Relaxed structures from a DFT study of Al substituting for Ru at the coincidence interface of RuAl(110) with Si-terminated 3C-SiC(111)

They can include metastable forms and reference structures, such as a clean host or a free molecule. Learned potentials proposed many of the starting structures, and made any amorphous part.

A periodic cell (64 Al and 64 Ru atoms), relaxed in r2SCAN:
128
Lattice="11.9321 0 0 0 11.9321 0 0 0 11.9321" pbc="T T T"
Ru 0 0 0
Ru 2.983 0 0.001
Ru 5.966 0 0.001
Ru 8.949 0 0.001
Ru 0 2.983 0
Ru 2.982 2.983 0.001
Ru 5.966 2.983 0.001
Ru 8.949 2.983 0.001
Ru -0.001 5.966 0
Ru 2.982 5.966 0.001
Ru 5.966 5.966 0
Ru 8.949 5.966 0.001
Ru 0 8.949 0
Ru 2.982 8.949 0.001
Ru 5.966 8.949 0.001
Ru 8.949 8.95 0.001
Al 1.491 1.491 1.492
Al 4.474 1.492 1.492
Al 7.457 1.492 1.492
Al 10.441 1.491 1.492
Al 1.491 4.475 1.492
Al 4.474 4.475 1.492
Al 7.457 4.474 1.492
Al 10.44 4.474 1.492
Al 1.491 7.458 1.492
Al 4.474 7.458 1.492
Al 7.457 7.458 1.492
Al 10.44 7.458 1.492
Al 1.491 10.441 1.492
Al 4.474 10.44 1.492
Al 7.457 10.441 1.492
Al 10.44 10.441 1.492
Ru 0 0 2.984
Ru 2.983 0 2.983
Ru 5.966 0 2.983
Ru 8.949 0 2.983
Ru 0 2.983 2.983
Ru 2.982 2.983 2.983
Ru 5.966 2.983 2.984
Ru 8.949 2.983 2.983
Ru 0 5.966 2.984
Ru 2.983 5.966 2.983
Ru 5.966 5.966 2.983
Ru 8.949 5.966 2.983
Ru 0 8.949 2.984
Ru 2.983 8.949 2.983
Ru 5.966 8.949 2.984
Ru 8.949 8.949 2.984
Al 1.491 1.491 4.475
Al 4.474 1.492 4.475
Al 7.457 1.492 4.475
Al 10.44 1.491 4.475
Al 1.491 4.475 4.475
Al 4.474 4.475 4.475
Al 7.457 4.475 4.475
Al 10.44 4.475 4.475
Al 1.491 7.457 4.475
Al 4.474 7.457 4.475
Al 7.457 7.457 4.475
Al 10.44 7.458 4.475
Al 1.491 10.441 4.475
Al 4.474 10.441 4.475
Al 7.457 10.441 4.475
Al 10.44 10.441 4.475
Ru 0 0 5.966
Ru 2.983 0 5.966
Ru 5.966 0 5.967
Ru 8.948 0 5.967
Ru 0 2.983 5.966
Ru 2.982 2.983 5.967
Ru 5.966 2.983 5.966
Ru 8.949 2.983 5.966
Ru 0 5.966 5.967
Ru 2.983 5.966 5.967
Ru 5.966 5.966 5.966
Ru 8.949 5.966 5.967
Ru 0 8.949 5.966
Ru 2.983 8.949 5.967
Ru 5.966 8.949 5.967
Ru 8.949 8.949 5.966
Al 1.491 1.491 7.458
Al 4.474 1.492 7.458
Al 7.457 1.492 7.458
Al 10.44 1.492 7.458
Al 1.491 4.475 7.458
Al 4.474 4.475 7.458
Al 7.457 4.474 7.458
Al 10.44 4.474 7.458
Al 1.491 7.457 7.458
Al 4.474 7.457 7.458
Al 7.457 7.458 7.458
Al 10.44 7.458 7.458
Al 1.491 10.441 7.458
Al 4.474 10.441 7.458
Al 7.457 10.441 7.458
Al 10.44 10.441 7.458
Ru -0.001 0 8.949
Ru 2.983 0 8.95
Ru 5.965 0 8.95
Ru 8.949 0 8.949
Ru -0.001 2.983 8.95
Ru 2.983 2.983 8.949
Ru 5.966 2.983 8.95
Ru 8.949 2.983 8.95
Ru -0.001 5.966 8.95
Ru 2.983 5.966 8.95
Ru 5.966 5.966 8.95
Ru 8.949 5.966 8.95
Ru 0 8.949 8.949
Ru 2.983 8.949 8.95
Ru 5.966 8.949 8.95
Ru 8.949 8.949 8.95
Al 1.491 1.491 10.441
Al 4.474 1.492 10.441
Al 7.457 1.491 10.441
Al 10.44 1.491 10.441
Al 1.491 4.475 10.441
Al 4.474 4.475 10.441
Al 7.458 4.474 10.441
Al 10.44 4.474 10.441
Al 1.491 7.457 10.441
Al 4.474 7.457 10.441
Al 7.457 7.458 10.441
Al 10.44 7.458 10.441
Al 1.491 10.441 10.441
Al 4.474 10.44 10.441
Al 7.457 10.441 10.441
Al 10.44 10.441 10.441

A periodic cell (65 Al and 63 Ru atoms), relaxed in r2SCAN:
128
Lattice="11.9321 0 0 0 11.9321 0 0 0 11.9321" pbc="T T T"
Ru 2.881 0 0.002
Ru 5.965 0 0.001
Ru 9.048 0 -0.001
Al 11.931 0 0
Ru 11.93 2.881 0
Ru 2.987 2.99 0.001
Ru 5.965 2.978 0.001
Ru 8.942 2.99 0
Ru 2.976 5.966 0.001
Ru 5.965 5.966 0.001
Ru 8.953 5.967 0
Ru 11.931 5.966 0.001
Ru 2.987 8.942 0.001
Ru 8.942 8.943 0
Ru 5.964 8.954 0
Ru -0.001 9.051 0
Al 4.466 1.486 1.485
Al 7.465 1.486 1.484
Al 1.483 4.466 1.485
Al 4.478 4.477 1.488
Al 7.453 4.478 1.487
Al 10.445 4.466 1.485
Al 1.483 7.466 1.485
Al 4.477 7.455 1.487
Al 7.453 7.455 1.487
Al 10.446 7.466 1.485
Al 4.466 10.447 1.485
Al 7.465 10.447 1.484
Al 1.57 1.573 1.572
Al 10.357 1.573 1.572
Al 1.571 10.36 1.573
Al 10.358 10.36 1.571
Ru 11.929 0.001 2.882
Ru 2.989 0 2.988
Ru 5.966 0 2.978
Ru 8.942 0 2.99
Ru 3.009 3.011 3.012
Ru 5.966 2.981 2.982
Ru 8.92 3.012 3.012
Ru 11.93 2.99 2.989
Ru 2.98 5.966 2.982
Ru 5.965 5.966 2.98
Ru 8.95 5.966 2.983
Ru 11.931 5.966 2.979
Ru 3.01 8.921 3.011
Ru 8.92 8.921 3.012
Ru 11.931 8.943 2.989
Ru 5.965 8.951 2.982
Al 1.483 1.485 4.467
Al 4.477 1.487 4.478
Al 7.453 1.487 4.48
Al 10.445 1.485 4.468
Al 1.486 4.478 4.479
Al 4.484 4.484 4.485
Al 7.445 4.485 4.486
Al 10.444 4.477 4.48
Al 4.484 7.448 4.485
Al 7.446 7.448 4.486
Al 1.486 7.455 4.479
Al 10.444 7.455 4.48
Al 1.483 10.448 4.467
Al 4.477 10.445 4.478
Al 7.453 10.445 4.479
Al 10.445 10.447 4.468
Ru 2.976 0 5.965
Ru 5.965 0 5.966
Ru 8.953 0 5.968
Ru 11.931 0 5.966
Ru 2.981 2.981 5.966
Ru 5.965 2.979 5.966
Ru 8.949 2.981 5.968
Ru 11.931 2.977 5.966
Ru 2.978 5.966 5.966
Ru 5.965 5.966 5.966
Ru 8.951 5.966 5.967
Ru 11.931 5.966 5.966
Ru 2.98 8.951 5.966
Ru 5.964 8.954 5.966
Ru 8.949 8.951 5.968
Ru 11.931 8.955 5.966
Al 4.484 4.484 7.447
Al 7.445 4.485 7.448
Al 4.484 7.448 7.447
Al 7.445 7.448 7.448
Al 1.484 1.485 7.465
Al 4.476 1.487 7.454
Al 7.452 1.487 7.455
Al 10.446 1.485 7.466
Al 1.486 4.477 7.453
Al 10.444 4.478 7.454
Al 1.485 7.455 7.453
Al 10.444 7.455 7.454
Al 1.484 10.447 7.465
Al 4.476 10.446 7.454
Al 7.452 10.445 7.455
Al 10.446 10.448 7.466
Ru 2.987 0 8.944
Ru 8.941 0 8.945
Ru 3.009 3.011 8.921
Ru 8.919 3.012 8.922
Ru 11.931 2.989 8.944
Ru 3.009 8.921 8.921
Ru 8.92 8.921 8.921
Ru 11.931 8.943 8.944
Ru 5.963 0 8.955
Ru 5.964 2.981 8.951
Ru 2.979 5.966 8.95
Ru 5.964 5.966 8.953
Ru 8.95 5.967 8.951
Ru 11.931 5.966 8.954
Ru 5.963 8.952 8.951
Ru 0 0 9.051
Al 4.465 1.486 10.449
Al 7.463 1.486 10.448
Al 1.571 1.573 10.362
Al 10.358 1.572 10.36
Al 1.484 4.466 10.448
Al 4.476 4.478 10.446
Al 7.452 4.478 10.446
Al 10.446 4.467 10.448
Al 1.484 7.466 10.448
Al 4.476 7.454 10.446
Al 7.452 7.455 10.445
Al 10.447 7.466 10.448
Al 1.572 10.36 10.361
Al 4.464 10.447 10.448
Al 7.463 10.446 10.448
Al 10.359 10.36 10.361

A periodic cell (79 Al, 80 C, 77 Ru and 80 Si atoms), relaxed in r2SCAN with the first 66 atoms held:
316
Lattice="-8.9482 8.4365 0 -5.9655 -12.6547 0 -0.5415 -0.1772 22.9711" pbc="T T T"
Si -8.289 -10.577 20.204
Si -5.266 -9.76 20.234
Si -10.53 -8.459 20.198
Si -4.512 -6.818 20.2
Si -12.781 -6.377 20.186
Si -9.772 -5.571 20.23
Si -6.78 -4.674 20.187
Si -14.988 -4.277 20.176
Si -3.815 -3.89 20.176
Si -11.979 -3.455 20.225
Si -9.026 -2.583 20.207
Si -6.049 -1.75 20.206
Si -3.044 -0.958 20.249
Si -11.249 -0.465 20.199
Si -8.294 0.38 20.213
Si -5.274 1.254 20.211
Si -10.504 2.497 20.154
Si -7.533 3.328 20.23
Si -9.776 5.386 20.202
Si -7.515 -7.658 20.253
C -7.003 -9.369 20.807
C -9.242 -7.257 20.842
C -3.278 -5.556 20.793
C -11.516 -5.171 20.834
C -8.513 -4.281 20.769
C -5.529 -3.414 20.829
C -2.553 -2.675 20.818
C -10.742 -2.168 20.755
C -12.961 -0.067 20.777
C -10.011 0.809 20.804
C -7.011 1.589 20.839
C -9.258 3.713 20.79
C -6.299 4.602 20.774
C -8.579 6.693 20.828
C -6.235 -6.356 20.936
C -13.73 -3.068 20.883
C -7.768 -1.312 20.882
C -4.812 -0.457 20.858
C -1.851 0.372 20.894
C -4.04 2.533 20.858
Ru -6.372 -0.106 22.499
Ru -6.388 -4.475 22.636
Ru -15.377 -4.432 22.608
Ru -3.488 -0.151 22.619
Ru -9.481 -8.559 22.699
Ru -6.478 -8.618 22.744
Ru -3.326 -4.41 22.695
Ru -9.369 -4.341 22.678
Ru -9.439 -0.077 22.74
Al -11.008 1.851 22.734
Al -10.937 -6.439 22.801
Ru -12.351 -4.352 22.76
Al -4.968 -2.362 22.795
Al -2.024 -2.256 22.817
Al -10.909 -2.214 22.808
Al -7.884 -2.237 22.832
Al -7.847 1.945 22.787
Ru -6.439 4.141 22.818
Al -7.944 6.161 22.79
Al -7.885 -10.7 22.891
Al -7.975 -6.51 22.857
Al -4.991 -6.472 22.894
Al -13.923 -2.303 22.874
Ru -12.575 -0.149 22.872
Al -4.851 2.02 22.853
Ru -9.382 3.953 22.886
Al -7.371 -4.183 1.829
Al -4.394 -4.204 1.833
Ru -5.884 -2.083 1.836
Ru -8.903 2.178 1.817
Ru -8.886 6.32 1.829
Ru -5.908 -10.547 1.909
Al -10.323 -8.412 1.905
Al -7.416 -8.409 1.862
Ru -11.861 -6.303 1.887
Ru -8.9 -6.27 1.885
Ru -5.917 -6.303 1.925
Al -13.363 -4.202 1.898
Al -10.404 -4.169 1.909
Ru -11.874 -2.057 1.885
Ru -8.871 -2.085 1.857
Ru -2.939 -2.064 1.855
Al -10.333 0.019 1.907
Al -7.377 0.028 1.86
Al -4.425 0.019 1.851
Al -1.4 0 1.886
Ru -11.87 2.099 1.903
Ru -5.88 2.126 1.851
Ru -2.896 2.097 1.904
Al -4.481 -8.422 1.987
Al -7.353 4.245 1.986
Al -10.458 4.252 1.951
Al -7.378 -10.543 4.038
Ru -8.868 -8.425 3.985
Ru -5.931 -8.427 4.022
Al -10.381 -6.304 3.992
Al -7.392 -6.299 3.993
Al -4.419 -6.315 4.035
Ru -14.85 -4.211 3.994
Ru -11.883 -4.189 3.993
Ru -8.88 -4.184 3.968
Ru -5.896 -4.186 3.96
Ru -2.957 -4.201 3.998
Al -13.365 -2.084 4.03
Al -10.383 -2.076 3.993
Al -7.392 -2.077 3.981
Al -4.408 -2.079 3.99
Al -1.45 -2.096 3.966
Ru -11.869 0.031 4.019
Ru -8.881 0.036 3.976
Ru -5.904 0.02 3.958
Ru -2.916 0.012 3.981
Al -10.375 2.134 4.007
Al -7.418 2.135 3.974
Al -4.406 2.121 4
Ru -8.907 4.238 3.995
Ru -5.885 4.225 3.991
Al -7.402 6.338 3.977
Al -10.378 -8.423 6.073
Al -7.39 -8.439 6.112
Al -4.424 -8.41 6.117
Ru -11.882 -6.304 6.072
Ru -8.852 -6.305 6.06
Ru -5.92 -6.309 6.144
Al -13.368 -4.197 6.109
Al -10.389 -4.194 6.063
Al -7.399 -4.185 6.062
Al -4.421 -4.206 6.111
Ru -11.874 -2.075 6.142
Ru -8.909 -2.08 6.093
Ru -5.898 -2.1 6.09
Ru -2.917 -2.1 6.131
Al -10.384 0.033 6.102
Al -7.401 0.021 6.074
Al -4.405 0.009 6.069
Al -1.436 0.016 6.113
Ru -11.873 2.143 6.142
Ru -8.899 2.145 6.132
Ru -5.924 2.123 6.076
Ru -2.923 2.104 6.112
Al -10.402 4.232 6.104
Al -7.405 4.239 6.07
Ru -8.931 6.338 6.075
Ru -5.891 -10.534 6.164
Al -10.301 -6.322 8.037
Al -7.408 -2.093 8.131
Ru -5.873 -0.008 8.147
Al -4.457 2.119 8.128
Al -7.49 6.354 8.08
Al -7.399 -10.543 8.219
Ru -8.901 -8.428 8.167
Ru -5.944 -4.251 8.203
Ru -14.86 -4.238 8.246
Ru -8.92 -4.196 8.151
Al -10.407 -2.052 8.243
Al -4.406 -2.135 8.216
Ru -8.89 0.044 8.193
Ru -11.893 0.082 8.246
Al -7.377 2.12 8.217
Ru -8.891 4.253 8.225
Ru -5.944 4.311 8.215
Ru -5.916 -8.367 8.254
Al -7.456 -6.32 8.28
Al -4.424 -6.294 8.28
Ru -11.865 -4.269 8.253
Ru -2.912 -4.192 8.268
Al -13.339 -2.063 8.28
Al -1.434 -2.103 8.275
Ru -2.934 -0.043 8.252
Al -10.38 2.135 8.296
Al -10.368 -8.527 10.126
Al -11.838 -6.273 10.116
Al -7.474 -8.469 10.186
Al -7.529 -4.205 10.185
Al -4.5 -4.199 10.153
Al -13.352 -3.984 10.205
Al -10.29 -4.007 10.235
Al -7.285 0.035 10.176
Al -10.413 0.063 10.224
Al -7.432 4.128 10.177
Al -10.284 4.163 10.214
Al -4.446 -8.431 10.278
Ru -5.961 -2.119 10.262
Ru -8.82 -2.031 10.301
Al -4.449 -0.106 10.276
Al -1.442 0.007 10.256
Ru -5.781 2.079 10.333
Ru -2.944 2.061 10.315
Ru -5.936 -10.503 10.384
Ru -9.232 -6.289 10.386
Ru -11.825 -2.041 10.466
Ru -8.819 2.039 10.534
Ru -12.007 2.201 10.644
Ru -6.154 -6.298 10.846
Ru -8.563 6.507 10.836
Ru -2.798 -2.306 10.865
Si -10.4 2.398 12.53
Si -8.291 -10.543 12.596
Si -5.353 -9.773 12.597
Si -4.503 -6.831 12.611
Si -12.762 -6.361 12.647
Si -9.749 -5.506 12.604
Si -14.989 -4.164 12.639
Si -11.994 -3.29 12.63
Si -9.031 -2.533 12.63
Si -6.064 -1.651 12.576
Si -11.318 -0.588 12.641
Si -5.351 1.331 12.614
Si -7.599 3.249 12.605
Si -10.531 -8.494 12.668
Si -7.573 -7.588 12.677
Si -6.787 -4.627 12.683
Si -3.841 -3.782 12.65
Si -3.104 -0.767 12.699
Si -8.338 0.48 12.652
Si -9.801 5.432 12.658
C -3.271 -5.507 13.134
C -6.272 -6.349 13.21
C -11.517 -5.064 13.212
C -2.58 -2.517 13.212
C -6.325 4.589 13.229
C -8.55 6.737 13.204
C -7.065 -9.283 13.296
C -9.295 -7.202 13.309
C -8.522 -4.237 13.295
C -5.548 -3.369 13.284
C -13.736 -2.981 13.337
C -7.785 -1.244 13.273
C -4.831 -0.384 13.282
C -13.038 -0.075 13.283
C -1.81 0.426 13.298
C -10.079 0.738 13.314
C -4.055 2.508 13.342
C -9.308 3.76 13.29
C -10.722 -2.172 13.413
C -7.059 1.653 13.379
Si -3.295 -5.539 15.105
Si -11.517 -5.085 15.136
Si -6.304 4.597 15.147
Si -7.056 -9.3 15.18
Si -9.283 -7.205 15.194
Si -6.283 -6.368 15.16
Si -8.529 -4.243 15.177
Si -5.554 -3.391 15.166
Si -13.753 -2.983 15.195
Si -2.59 -2.546 15.16
Si -10.754 -2.153 15.237
Si -7.79 -1.274 15.168
Si -4.82 -0.416 15.171
Si -13.02 -0.057 15.167
Si -1.821 0.409 15.184
Si -10.042 0.777 15.18
Si -7.049 1.659 15.215
Si -4.055 2.507 15.205
Si -9.296 3.753 15.162
Si -8.541 6.711 15.155
C -5.032 -5.105 15.736
C -11.036 4.186 15.745
C -6.543 -10.994 15.808
C -8.774 -8.886 15.835
C -5.796 -8.052 15.797
C -11.028 -6.782 15.774
C -8.015 -5.945 15.786
C -13.261 -4.692 15.777
C -10.263 -3.858 15.825
C -7.279 -2.979 15.794
C -4.307 -2.125 15.779
C -12.504 -1.734 15.824
C -1.327 -1.306 15.771
C -9.511 -0.887 15.834
C -6.539 -0.03 15.83
C -3.551 0.809 15.822
C -11.776 1.221 15.771
C -8.8 2.065 15.8
C -5.797 2.924 15.814
C -8.042 5.018 15.767
Si -6.543 -10.997 17.692
Si -8.775 -8.886 17.715
Si -5.789 -8.063 17.701
Si -11.026 -6.792 17.676
Si -8.02 -5.956 17.692
Si -5.039 -5.115 17.653
Si -13.257 -4.69 17.674
Si -10.266 -3.853 17.709
Si -7.282 -2.989 17.683
Si -4.307 -2.147 17.683
Si -12.499 -1.734 17.702
Si -1.328 -1.32 17.686
Si -9.515 -0.884 17.699
Si -6.539 -0.031 17.708
Si -3.556 0.806 17.706
Si -11.765 1.213 17.667
Si -8.781 2.059 17.682
Si -5.793 2.926 17.692
Si -11.029 4.171 17.657
Si -8.038 5.005 17.675
C -8.274 -10.592 18.326
C -5.282 -9.766 18.324
C -10.513 -8.47 18.303
C -7.508 -7.631 18.342
C -4.546 -6.795 18.301
C -12.771 -6.378 18.293
C -9.764 -5.55 18.321
C -6.766 -4.693 18.288
C -15.003 -4.264 18.294
C -3.811 -3.845 18.275
C -12.012 -3.441 18.316
C -9.004 -2.58 18.315
C -6.033 -1.728 18.32
C -3.061 -0.897 18.337
C -11.25 -0.468 18.294
C -8.272 0.373 18.323
C -5.282 1.235 18.325
C -10.521 2.478 18.271
C -7.529 3.311 18.311
C -9.775 5.423 18.287

A periodic cell (79 Al, 80 C, 77 Ru and 80 Si atoms), relaxed in r2SCAN with the first 66 atoms held:
316
Lattice="-8.9482 8.4365 0 -5.9655 -12.6547 0 -0.5415 -0.1772 22.9711" pbc="T T T"
Si -8.289 -10.577 20.204
Si -5.266 -9.76 20.234
Si -10.53 -8.459 20.198
Si -4.512 -6.818 20.2
Si -12.781 -6.377 20.186
Si -9.772 -5.571 20.23
Si -6.78 -4.674 20.187
Si -14.988 -4.277 20.176
Si -3.815 -3.89 20.176
Si -11.979 -3.455 20.225
Si -9.026 -2.583 20.207
Si -6.049 -1.75 20.206
Si -3.044 -0.958 20.249
Si -11.249 -0.465 20.199
Si -8.294 0.38 20.213
Si -5.274 1.254 20.211
Si -10.504 2.497 20.154
Si -7.533 3.328 20.23
Si -9.776 5.386 20.202
Si -7.515 -7.658 20.253
C -7.003 -9.369 20.807
C -9.242 -7.257 20.842
C -3.278 -5.556 20.793
C -11.516 -5.171 20.834
C -8.513 -4.281 20.769
C -5.529 -3.414 20.829
C -2.553 -2.675 20.818
C -10.742 -2.168 20.755
C -12.961 -0.067 20.777
C -10.011 0.809 20.804
C -7.011 1.589 20.839
C -9.258 3.713 20.79
C -6.299 4.602 20.774
C -8.579 6.693 20.828
C -6.235 -6.356 20.936
C -13.73 -3.068 20.883
C -7.768 -1.312 20.882
C -4.812 -0.457 20.858
C -1.851 0.372 20.894
C -4.04 2.533 20.858
Ru -6.372 -0.106 22.499
Ru -6.388 -4.475 22.636
Ru -15.377 -4.432 22.608
Ru -3.488 -0.151 22.619
Ru -9.481 -8.559 22.699
Ru -6.478 -8.618 22.744
Ru -3.326 -4.41 22.695
Ru -9.369 -4.341 22.678
Ru -9.439 -0.077 22.74
Al -11.008 1.851 22.734
Al -10.937 -6.439 22.801
Ru -12.351 -4.352 22.76
Al -4.968 -2.362 22.795
Al -2.024 -2.256 22.817
Al -10.909 -2.214 22.808
Al -7.884 -2.237 22.832
Al -7.847 1.945 22.787
Ru -6.439 4.141 22.818
Al -7.944 6.161 22.79
Al -7.885 -10.7 22.891
Al -7.975 -6.51 22.857
Al -4.991 -6.472 22.894
Al -13.923 -2.303 22.874
Ru -12.575 -0.149 22.872
Al -4.851 2.02 22.853
Ru -9.382 3.953 22.886
Al -7.361 -4.18 1.829
Al -4.38 -4.199 1.836
Ru -5.872 -2.08 1.834
Ru -8.891 2.18 1.823
Ru -8.879 6.327 1.829
Ru -5.898 -10.544 1.91
Al -10.312 -8.409 1.907
Al -7.407 -8.407 1.863
Ru -11.852 -6.301 1.889
Ru -8.891 -6.267 1.882
Ru -5.91 -6.3 1.924
Al -13.351 -4.199 1.899
Al -10.394 -4.166 1.911
Ru -11.866 -2.055 1.885
Ru -8.861 -2.081 1.856
Ru -2.925 -2.058 1.863
Al -10.32 0.022 1.908
Al -7.365 0.031 1.858
Al -4.411 0.022 1.853
Al -1.39 0.005 1.889
Ru -11.855 2.106 1.893
Ru -5.87 2.13 1.855
Ru -2.888 2.1 1.905
Al -4.471 -8.418 1.985
Al -7.343 4.249 1.988
Al -10.442 4.258 1.951
Al -7.36 -10.534 4.042
Ru -8.848 -8.424 3.988
Ru -5.908 -8.418 4.022
Al -10.358 -6.297 3.991
Al -7.388 -6.293 3.995
Al -4.371 -6.303 4.005
Ru -14.829 -4.2 3.995
Ru -11.865 -4.189 3.995
Ru -8.857 -4.172 3.966
Ru -5.874 -4.18 3.958
Ru -2.921 -4.184 3.999
Al -13.343 -2.076 4.032
Al -10.364 -2.071 3.991
Al -7.365 -2.07 3.98
Al -4.383 -2.071 3.997
Al -1.403 -2.085 3.995
Ru -11.844 0.037 4.013
Ru -8.857 0.042 3.978
Ru -5.881 0.03 3.958
Ru -2.888 0.02 3.992
Al -10.35 2.141 4.002
Al -7.391 2.141 3.981
Al -4.384 2.128 4.011
Ru -8.883 4.243 4.001
Ru -5.865 4.238 3.996
Al -7.404 6.344 3.969
Al -10.342 -8.411 6.081
Al -7.364 -8.415 6.119
Al -4.383 -8.405 6.116
Ru -11.896 -6.291 6.052
Ru -8.856 -6.299 6.072
Ru -5.846 -6.3 6.079
Al -13.352 -4.171 6.111
Al -10.343 -4.187 6.053
Al -7.373 -4.188 6.06
Al -4.37 -4.186 6.1
Ru -11.837 -2.065 6.137
Ru -8.871 -2.072 6.09
Ru -5.867 -2.089 6.094
Ru -2.867 -2.086 6.136
Al -10.352 0.04 6.102
Al -7.369 0.032 6.075
Al -4.376 0.02 6.066
Al -1.384 0.024 6.118
Ru -5.888 2.135 6.089
Ru -2.884 2.122 6.134
Ru -11.826 2.156 6.137
Ru -8.871 2.154 6.133
Al -7.377 4.235 6.078
Al -10.353 4.251 6.119
Ru -8.852 6.347 6.146
Ru -5.867 -10.514 6.166
Al -10.419 -6.304 8.023
Al -7.295 -6.301 8.078
Al -7.385 -2.076 8.134
Ru -5.84 0.011 8.142
Al -4.408 2.131 8.149
Al -7.353 -10.541 8.241
Ru -8.848 -8.336 8.234
Al -4.378 -6.282 8.242
Ru -8.871 -4.253 8.211
Ru -11.8 -4.18 8.17
Ru -5.886 -4.222 8.175
Al -4.353 -2.112 8.209
Al -10.356 -2.028 8.237
Ru -2.889 -0.028 8.232
Ru -11.853 0.105 8.249
Ru -8.857 0.064 8.197
Al -7.357 2.144 8.227
Ru -8.828 4.285 8.247
Ru -5.885 4.263 8.171
Ru -5.872 -8.369 8.261
Ru -14.807 -4.239 8.258
Ru -2.869 -4.18 8.273
Al -13.291 -2.064 8.268
Al -1.38 -2.091 8.328
Al -10.331 2.167 8.303
Al -7.32 6.38 8.303
Al -10.386 -8.539 10.14
Al -4.48 -4.17 10.14
Al -7.331 -8.627 10.242
Al -8.873 -6.302 10.155
Al -13.151 -4.144 10.2
Al -7.372 -4.052 10.151
Al -10.35 -3.99 10.215
Ru -5.901 -2.058 10.246
Al -7.276 0.045 10.176
Al -10.376 0.1 10.232
Al -10.23 4.21 10.226
Al -7.305 4.288 10.214
Al -4.412 -8.423 10.285
Ru -8.824 -2.032 10.306
Al -4.392 -0.056 10.267
Al -1.441 0.03 10.255
Ru -5.791 2.074 10.34
Ru -2.917 2.09 10.313
Ru -5.813 -10.586 10.364
Ru -11.482 -6.297 10.413
Ru -11.803 -2.005 10.472
Ru -8.779 2.089 10.528
Ru -12.033 2.231 10.666
Ru -8.699 6.551 10.806
Ru -6.285 -6.31 10.858
Ru -2.834 -2.299 10.863
Si -10.416 2.404 12.527
Si -8.343 -10.537 12.605
Si -5.39 -9.779 12.593
Si -4.531 -6.836 12.611
Si -12.714 -6.371 12.553
Si -9.911 -5.537 12.615
Si -15.019 -4.192 12.638
Si -3.869 -3.784 12.643
Si -9.077 -2.543 12.616
Si -6.085 -1.659 12.565
Si -11.343 -0.586 12.636
Si -8.356 0.478 12.647
Si -5.378 1.322 12.626
Si -7.62 3.253 12.619
Si -10.6 -8.5 12.666
Si -7.592 -7.608 12.707
Si -6.831 -4.643 12.677
Si -12.032 -3.29 12.655
Si -3.134 -0.773 12.703
Si -9.819 5.436 12.662
C -3.298 -5.511 13.123
C -6.297 -6.355 13.216
C -8.589 -4.273 13.236
C -2.605 -2.522 13.212
C -8.54 6.717 13.174
C -7.094 -9.296 13.309
C -9.333 -7.209 13.269
C -11.586 -5.04 13.297
C -5.585 -3.384 13.275
C -13.778 -2.983 13.332
C -7.814 -1.26 13.254
C -4.859 -0.393 13.288
C -13.068 -0.08 13.28
C -1.839 0.424 13.293
C -10.099 0.74 13.303
C -9.334 3.759 13.292
C -6.366 4.579 13.268
C -10.751 -2.168 13.415
C -7.085 1.646 13.386
C -4.095 2.506 13.355
Si -3.314 -5.543 15.101
Si -8.55 6.702 15.133
Si -7.079 -9.308 15.188
Si -9.312 -7.214 15.175
Si -6.305 -6.373 15.166
Si -11.554 -5.083 15.176
Si -8.569 -4.262 15.153
Si -5.577 -3.4 15.157
Si -13.782 -2.988 15.196
Si -2.609 -2.551 15.156
Si -10.776 -2.155 15.24
Si -7.813 -1.282 15.157
Si -4.842 -0.422 15.173
Si -13.042 -0.061 15.165
Si -1.844 0.404 15.18
Si -10.059 0.776 15.174
Si -7.07 1.653 15.22
Si -4.085 2.501 15.212
Si -9.316 3.751 15.164
Si -6.337 4.589 15.157
C -5.05 -5.11 15.734
C -11.057 4.181 15.744
C -6.566 -10.999 15.813
C -8.798 -8.89 15.831
C -5.817 -8.057 15.799
C -11.05 -6.789 15.778
C -8.042 -5.954 15.774
C -13.295 -4.692 15.792
C -10.283 -3.859 15.833
C -7.309 -2.994 15.771
C -4.329 -2.134 15.776
C -12.527 -1.738 15.821
C -1.342 -1.312 15.76
C -9.529 -0.889 15.83
C -6.562 -0.041 15.828
C -3.572 0.803 15.824
C -11.795 1.216 15.766
C -8.82 2.061 15.801
C -5.82 2.917 15.827
C -8.067 5.016 15.776
Si -6.557 -11 17.694
Si -8.79 -8.887 17.713
Si -5.801 -8.066 17.702
Si -11.038 -6.797 17.677
Si -8.036 -5.959 17.687
Si -5.05 -5.118 17.652
Si -13.276 -4.691 17.681
Si -10.276 -3.853 17.713
Si -7.298 -2.996 17.672
Si -4.32 -2.152 17.68
Si -12.513 -1.737 17.701
Si -1.339 -1.323 17.68
Si -9.526 -0.885 17.697
Si -6.553 -0.037 17.706
Si -3.568 0.802 17.706
Si -11.777 1.21 17.664
Si -8.794 2.057 17.683
Si -5.808 2.921 17.698
Si -11.042 4.168 17.656
Si -8.054 5.004 17.677
C -8.286 -10.593 18.326
C -5.294 -9.768 18.324
C -10.525 -8.474 18.306
C -7.519 -7.633 18.34
C -4.556 -6.798 18.301
C -12.783 -6.38 18.295
C -9.775 -5.552 18.322
C -6.778 -4.697 18.283
C -15.018 -4.266 18.299
C -3.821 -3.849 18.274
C -12.024 -3.443 18.317
C -9.013 -2.581 18.315
C -6.046 -1.736 18.314
C -3.071 -0.901 18.334
C -11.26 -0.471 18.292
C -8.283 0.371 18.323
C -5.294 1.229 18.327
C -10.532 2.475 18.271
C -7.542 3.31 18.314
C -9.787 5.421 18.288
